Relaxed structures from a DFT study of CH3CCHC(CH)O adsorbed on Mo(321)

They can include metastable forms and reference structures, such as a clean host or a free molecule. Learned potentials proposed many of the starting structures, and made any amorphous part.

A slab (C5H5Mo66O), relaxed in rev-vdW-DF2 with the first 30 atoms held:
77
Lattice="9.9571 0 0 -1.9914 11.1768 0 0 0 25" pbc="T T F"
Mo 0 0 6
Mo 7.966 1.863 6
Mo 5.974 3.726 6
Mo 3.983 5.588 6
Mo 1.991 7.451 6
Mo 0 9.314 6
Mo 2.987 0.532 6.841
Mo 0.996 2.395 6.841
Mo 8.961 4.258 6.841
Mo 6.97 6.121 6.841
Mo 4.978 7.983 6.841
Mo 2.987 9.846 6.841
Mo 5.974 1.065 7.683
Mo 3.983 2.927 7.683
Mo 1.991 4.79 7.683
Mo 0 6.653 7.683
Mo 7.966 8.516 7.683
Mo 5.974 10.379 7.683
Mo 8.961 1.597 8.525
Mo 6.97 3.46 8.525
Mo 4.978 5.322 8.525
Mo 2.987 7.185 8.525
Mo 0.996 9.048 8.525
Mo -0.996 10.911 8.525
Mo 3.983 0.266 9.366
Mo 1.991 2.129 9.366
Mo 0 3.992 9.366
Mo 7.966 5.854 9.366
Mo 5.974 7.717 9.366
Mo 3.983 9.58 9.366
Mo 6.99 0.797 10.215
Mo 5 2.658 10.219
Mo 3.002 4.524 10.203
Mo 1.017 6.381 10.209
Mo -0.99 8.247 10.213
Mo 6.982 10.116 10.204
Mo 0.032 1.296 11.102
Mo 8.01 3.16 11.069
Mo 6.022 5.03 11.067
Mo 4.026 6.899 11.067
Mo 2.025 8.766 11.064
Mo 0.04 10.638 11.076
Mo 3.035 1.84 11.89
Mo 1.037 3.691 11.924
Mo -0.961 5.551 11.894
Mo 6.988 7.433 11.914
Mo 5 9.31 11.861
Mo 3.035 11.167 11.89
Mo 0.034 7.908 12.74
Mo 7.968 0.536 12.804
Mo 5.986 2.389 12.76
Mo 4.012 4.243 12.752
Mo 2.017 6.114 12.765
Mo 8.002 9.799 12.753
Mo 6.949 4.829 13.469
Mo 4.935 6.646 13.476
Mo 2.985 8.536 13.477
Mo 0.964 10.357 13.525
Mo 8.943 2.938 13.557
Mo 0.985 1.124 13.669
Mo 3.959 1.606 14.2
Mo 2.016 3.483 14.24
Mo 0.003 5.345 14.223
Mo 3.925 10.862 14.235
Mo 8.002 7.165 14.256
Mo 5.928 9.064 14.266
C -0.902 10.402 14.691
C 8.991 1.152 14.897
H -0.061 9.827 15.224
C 7.783 9.983 15.231
C 6.731 10.982 15.445
H 8.442 3.28 15.548
O 7.506 8.709 15.716
C 8.522 2.2 15.91
H 7.504 1.976 16.276
H 6.239 10.93 16.429
H 9.23 2.265 16.752

A slab (C5H5Mo66O), relaxed in rev-vdW-DF2 with the first 30 atoms held:
77
Lattice="9.9571 0 0 -1.9914 11.1768 0 0 0 25" pbc="T T F"
Mo 0 0 6
Mo 7.966 1.863 6
Mo 5.974 3.726 6
Mo 3.983 5.588 6
Mo 1.991 7.451 6
Mo 0 9.314 6
Mo 2.987 0.532 6.841
Mo 0.996 2.395 6.841
Mo 8.961 4.258 6.841
Mo 6.97 6.121 6.841
Mo 4.978 7.983 6.841
Mo 2.987 9.846 6.841
Mo 5.974 1.065 7.683
Mo 3.983 2.927 7.683
Mo 1.991 4.79 7.683
Mo 0 6.653 7.683
Mo 7.966 8.516 7.683
Mo 5.974 10.379 7.683
Mo 8.961 1.597 8.525
Mo 6.97 3.46 8.525
Mo 4.978 5.322 8.525
Mo 2.987 7.185 8.525
Mo 0.996 9.048 8.525
Mo -0.996 10.911 8.525
Mo 3.983 0.266 9.366
Mo 1.991 2.129 9.366
Mo 0 3.992 9.366
Mo 7.966 5.854 9.366
Mo 5.974 7.717 9.366
Mo 3.983 9.58 9.366
Mo 6.983 0.798 10.217
Mo 4.984 2.673 10.194
Mo 2.996 4.521 10.188
Mo 1.022 6.385 10.219
Mo -0.979 8.248 10.21
Mo 6.987 10.102 10.21
Mo 0.029 1.321 11.058
Mo 8.009 3.193 11.077
Mo 6.005 5.032 11.089
Mo 4.026 6.877 11.078
Mo 2.036 8.761 11.073
Mo 0.039 10.621 11.064
Mo 3.004 1.863 11.848
Mo 1.063 3.724 11.895
Mo -0.935 5.571 11.897
Mo 7.006 7.414 11.919
Mo 5.009 9.275 11.911
Mo 3.01 11.167 11.918
Mo 5.997 2.355 12.744
Mo 8.013 0.467 12.767
Mo 4 4.248 12.845
Mo 2.018 6.132 12.768
Mo 0.02 7.971 12.755
Mo 7.994 9.831 12.774
Mo 1.007 1.085 13.46
Mo 8.931 2.937 13.518
Mo 2.94 8.546 13.479
Mo 0.993 10.415 13.491
Mo 6.914 4.87 13.629
Mo 4.95 6.689 13.59
Mo 1.948 3.396 14.243
Mo -0.031 5.315 14.208
Mo 7.987 7.176 14.233
Mo 5.94 9.05 14.237
Mo 3.865 1.599 14.294
Mo 4.071 10.948 14.294
C 7.321 1.752 14.487
C 4.935 4.678 14.842
C 6.038 2.347 14.972
H 8.181 1.993 15.216
C 5.981 3.78 15.369
H 4.155 6.728 15.508
O 5.289 1.338 15.711
C 4.425 5.679 15.874
H 3.446 5.349 16.267
H 6.372 4.024 16.372
H 5.136 5.825 16.703
